Relaxed structures from a DFT study of Tc on Si's site in SiGe (F-43m); an ordered alloy

They can include metastable forms, forms that only their symmetry keeps from distorting, and reference structures, such as a clean host or a free molecule. Many lattices were held, and may come from another functional. Learned potentials proposed many of the starting structures, and made any amorphous part.

A supercell with the defect (108 Ge, 107 Si and 1 Tc atoms, charge -1), relaxed in r2SCAN:
216
Lattice="-0.0001 0 -16.6403 16.6402 0 0.0001 0 -16.6402 0" pbc="T T T"
Ge 0.001 -5.541 -16.639
Ge 5.541 -0.001 -16.639
Si 1.381 -15.252 -15.253
Si 6.93 -15.257 -15.257
Si 12.482 -15.254 -15.254
Si 4.157 -12.483 -15.257
Si 9.706 -12.48 -15.254
Si 15.254 -12.482 -15.254
Si 1.387 -9.706 -15.255
Si 6.933 -9.706 -15.254
Si 12.48 -9.707 -15.254
Si 4.159 -6.931 -15.254
Si 9.706 -6.933 -15.254
Si 15.257 -6.931 -15.257
Si 1.396 -4.162 -15.252
Si 6.931 -4.159 -15.254
Si 12.482 -4.157 -15.257
Si 4.162 -1.396 -15.252
Si 9.706 -1.386 -15.255
Si 15.252 -1.381 -15.253
Ge 0.004 -13.863 -13.862
Ge 5.545 -13.87 -13.869
Ge 11.095 -13.868 -13.868
Ge 2.775 -11.094 -13.867
Ge 8.32 -11.094 -13.867
Ge 13.869 -11.095 -13.868
Ge 0 -8.32 -13.867
Ge 5.546 -8.319 -13.868
Ge 11.094 -8.32 -13.867
Ge 2.77 -5.552 -13.862
Ge 8.319 -5.546 -13.868
Ge 13.87 -5.545 -13.869
Ge 0.001 -2.775 -13.873
Ge 5.552 -2.769 -13.862
Ge 11.094 -2.775 -13.867
Ge 2.775 -0.001 -13.872
Ge 8.32 0 -13.867
Ge 13.863 -0.004 -13.862
Si 4.157 -15.257 -12.483
Si 9.706 -15.254 -12.481
Si 15.254 -15.254 -12.482
Si 1.387 -12.476 -12.477
Si 6.931 -12.482 -12.482
Si 12.481 -12.481 -12.481
Si 4.159 -9.706 -12.481
Si 9.706 -9.706 -12.481
Si 15.254 -9.706 -12.481
Si 1.387 -6.937 -12.476
Si 6.932 -6.932 -12.481
Si 12.481 -6.931 -12.482
Si 4.159 -4.159 -12.483
Si 9.706 -4.159 -12.481
Si 15.257 -4.157 -12.483
Si 1.386 -1.386 -12.488
Si 6.937 -1.387 -12.476
Si 12.476 -1.387 -12.477
Ge 2.775 -13.868 -11.094
Ge 8.32 -13.868 -11.094
Ge 13.869 -13.868 -11.094
Ge 0 -11.091 -11.091
Ge 5.547 -11.094 -11.094
Ge 11.094 -11.094 -11.093
Ge 2.774 -8.323 -11.091
Ge 8.32 -8.32 -11.094
Ge 13.867 -8.32 -11.094
Ge 0 -5.547 -11.094
Ge 5.546 -5.546 -11.094
Ge 11.094 -5.546 -11.094
Ge 2.772 -2.772 -11.097
Ge 8.323 -2.774 -11.091
Ge 13.868 -2.775 -11.094
Ge 0.002 -0.002 -11.095
Ge 5.547 0 -11.094
Ge 11.091 0 -11.09
Si 1.387 -15.254 -9.707
Si 6.932 -15.254 -9.707
Si 12.48 -15.254 -9.707
Si 4.16 -12.48 -9.707
Si 9.706 -12.481 -9.707
Si 15.254 -12.48 -9.707
Si 1.387 -9.706 -9.708
Si 6.933 -9.707 -9.707
Si 12.481 -9.707 -9.707
Si 4.159 -6.933 -9.707
Si 9.706 -6.933 -9.707
Si 15.254 -6.933 -9.707
Si 1.386 -4.159 -9.707
Si 6.933 -4.159 -9.707
Si 12.48 -4.159 -9.707
Si 4.159 -1.387 -9.707
Si 9.706 -1.387 -9.708
Si 15.254 -1.387 -9.707
Ge 0 -13.868 -8.319
Ge 5.546 -13.869 -8.318
Ge 11.095 -13.868 -8.319
Ge 2.773 -11.09 -8.323
Ge 8.32 -11.094 -8.319
Ge 13.868 -11.095 -8.319
Ge 0 -8.323 -8.322
Ge 5.547 -8.32 -8.319
Ge 11.094 -8.32 -8.319
Ge 2.775 -5.546 -8.32
Ge 8.32 -5.546 -8.319
Ge 13.868 -5.546 -8.319
Ge 0.002 -2.773 -8.317
Ge 5.546 -2.775 -8.32
Ge 11.091 -2.773 -8.323
Ge 2.772 -0.002 -8.317
Ge 8.323 0 -8.322
Ge 13.868 0 -8.319
Si 4.159 -15.254 -6.931
Si 9.706 -15.254 -6.933
Si 15.257 -15.257 -6.931
Si 1.387 -12.474 -6.939
Si 6.933 -12.481 -6.933
Si 12.482 -12.482 -6.932
Si 4.16 -9.707 -6.933
Si 9.707 -9.707 -6.933
Si 15.254 -9.707 -6.933
Si 1.386 -6.937 -6.938
Si 6.932 -6.931 -6.932
Si 12.481 -6.933 -6.933
Si 4.157 -4.157 -6.931
Si 9.707 -4.16 -6.933
Si 15.254 -4.159 -6.931
Si 1.386 -1.386 -6.928
Si 6.937 -1.387 -6.938
Si 12.474 -1.387 -6.939
Ge 2.769 -13.861 -5.553
Ge 0.004 -5.552 -5.55
Ge 13.861 -2.769 -5.553
Ge 5.552 -0.005 -5.551
Ge 8.319 -13.869 -5.545
Ge 13.869 -13.869 -5.544
Ge 0 -11.094 -5.546
Ge 5.546 -11.095 -5.545
Ge 11.095 -11.095 -5.546
Ge 2.775 -8.32 -5.546
Ge 8.32 -8.32 -5.546
Ge 13.868 -8.32 -5.545
Ge 5.545 -5.545 -5.544
Ge 11.095 -5.546 -5.545
Ge 2.774 -2.774 -5.542
Ge 8.32 -2.775 -5.546
Ge 0 0 -5.541
Ge 11.094 0 -5.546
Si 6.931 -15.254 -4.16
Si 12.483 -15.257 -4.157
Si 1.394 -15.25 -4.164
Si 4.159 -12.483 -4.16
Si 9.707 -12.48 -4.16
Si 15.257 -12.483 -4.157
Si 1.387 -9.706 -4.16
Si 6.933 -9.706 -4.16
Si 12.48 -9.707 -4.16
Si 4.157 -6.93 -4.157
Si 9.706 -6.933 -4.16
Si 15.254 -6.932 -4.16
Si 1.381 -4.161 -4.162
Si 6.93 -4.157 -4.157
Si 12.482 -4.159 -4.16
Si 4.16 -1.381 -4.161
Si 9.706 -1.387 -4.16
Si 15.25 -1.394 -4.164
Ge 0 -13.872 -2.774
Ge 5.552 -13.863 -2.769
Ge 11.094 -13.868 -2.774
Ge 2.773 -11.096 -2.771
Ge 8.323 -11.091 -2.773
Ge 13.868 -11.094 -2.773
Ge 0.002 -8.318 -2.771
Ge 5.547 -8.32 -2.773
Ge 11.091 -8.323 -2.774
Ge 13.863 -5.552 -2.769
Ge 2.775 -5.541 -2.772
Ge 8.32 -5.547 -2.773
Ge 0.007 -2.764 -2.766
Ge 5.541 -2.775 -2.772
Ge 11.097 -2.772 -2.771
Ge 2.764 -0.007 -2.766
Ge 8.318 -0.002 -2.771
Ge 13.873 0 -2.773
Si 4.16 -15.252 -1.393
Si 9.706 -15.254 -1.387
Si 15.25 -15.249 -1.379
Si 1.386 -12.486 -1.387
Si 6.937 -12.476 -1.387
Si 12.474 -12.474 -1.386
Si 4.159 -9.706 -1.387
Si 9.706 -9.706 -1.386
Si 15.254 -9.707 -1.387
Si 1.386 -6.926 -1.387
Si 6.937 -6.937 -1.386
Si 12.476 -6.937 -1.387
Si 4.162 -4.162 -1.378
Si 9.706 -4.159 -1.387
Si 15.252 -4.16 -1.393
Tc 1.384 -1.385 -1.389
Si 6.926 -1.386 -1.387
Si 12.486 -1.386 -1.387
Ge 2.774 -13.872 0.001
Ge 8.32 -13.868 0.001
Ge 13.861 -13.861 -0.004
Ge 0.002 -11.096 -0.001
Ge 5.546 -11.094 0.001
Ge 11.09 -11.091 0
Ge 2.772 -8.317 -0.001
Ge 8.323 -8.323 0
Ge 13.868 -8.32 0.002
Ge 5.552 -5.552 -0.004
Ge 11.094 -5.547 0.001
Ge 2.764 -2.764 -0.01
Ge 8.317 -2.772 -0.001
Ge 13.872 -2.774 0.001
Ge 0.007 -0.007 -0.01
Ge 11.097 -0.002 -0.001
